Relaxed surfaces of Sc2S2CaSi (Cmcm)

Miller indices refer to the conventional cell with roughly a = 3.9 Å, b = 32.1 Å, c = 3.8 Å. A slab's termination, or an adsorbate's site, needn't be the most stable one. Unless it was free, the lattice is the bulk crystal's, which may come from another functional.

A (010) slab (2 Ca, 4 S, 4 Sc and 2 Si atoms), relaxed in r2SCAN:
12
Lattice="3.7862 0 0 0 3.8899 0 0 0 28.1279" pbc="T T F"
Ca 0.947 0 7.57
S 2.84 1.945 7.589
S 0.947 0 10.244
Sc 2.84 1.945 10.413
Sc 0.947 0 12.758
Si 2.84 1.945 13.204
Si 0.947 1.945 14.924
Sc 2.84 0 15.37
Sc 0.947 1.945 17.715
S 2.84 0 17.884
S 0.947 1.945 20.539
Ca 2.84 0 20.558

A (010) slab with Ca2S2 beyond the crystal's formula (4 Ca, 6 S, 4 Sc and 2 Si atoms), relaxed in r2SCAN:
16
Lattice="3.7862 0 0 0 3.8899 0 0 0 33.9179" pbc="T T F"
S 0.947 0 7.521
Ca 2.84 1.945 7.665
Ca 0.947 0 10.404
S 2.84 1.945 10.529
S 0.947 0 13.131
Sc 2.84 1.945 13.321
Sc 0.947 0 15.648
Si 2.84 1.945 16.102
Si 0.947 1.945 17.816
Sc 2.84 0 18.27
Sc 0.947 1.945 20.597
S 2.84 0 20.787
S 0.947 1.945 23.389
Ca 2.84 0 23.514
Ca 0.947 1.945 26.253
S 2.84 0 26.397

A (010) slab with S2Sc4Si2 beyond the crystal's formula (2 Ca, 6 S, 8 Sc and 4 Si atoms), relaxed in r2SCAN:
20
Lattice="3.7862 0 0 0 3.8899 0 0 0 38.5539" pbc="T T F"
S 0.947 0 7.385
Sc 2.84 1.945 7.844
Sc 0.947 0 9.982
Si 2.84 1.945 10.502
Si 0.947 1.945 12.193
Sc 2.84 0 12.646
Sc 0.947 1.945 14.978
S 2.84 0 15.164
S 0.947 1.945 17.768
Ca 2.84 0 17.89
Ca 0.947 1.945 20.664
S 2.84 0 20.786
S 0.947 1.945 23.39
Sc 2.84 0 23.576
Sc 0.947 1.945 25.908
Si 2.84 0 26.361
Si 0.947 0 28.052
Sc 2.84 1.945 28.572
Sc 0.947 0 30.71
S 2.84 1.945 31.169
